Relaxed crystal structures

Ba3GaGe3 (Imm2), relaxed in r2SCAN:
{"group": "Imm2", "cell": {"a": 4.298, "b": 5.084, "c": 19.73}, "sites": [["Ba", "2a", 0, 0, 0], ["Ba", "2a", 0, 0, 0.3648], ["Ba", "2b", 0, 0.5, 0.6772], ["Ga", "2b", 0, 0.5, 0.2458], ["Ge", "2a", 0, 0, 0.5437], ["Ge", "2a", 0, 0, 0.8149], ["Ge", "2b", 0, 0.5, 0.1184]]}

Na5GaGe2 (Ibam), relaxed in r2SCAN:
{"group": "Ibam", "cell": {"a": 13.958, "b": 7.17, "c": 7.035}, "sites": [["Ga", "4a", 0, 0, 0.25], ["Ge", "8j", 0.1088, 0.2068, 0], ["Na", "4b", 0.5, 0, 0.25], ["Na", "8f", 0.2545, 0, 0.25], ["Na", "8j", 0.1174, 0.7702, 0]]}
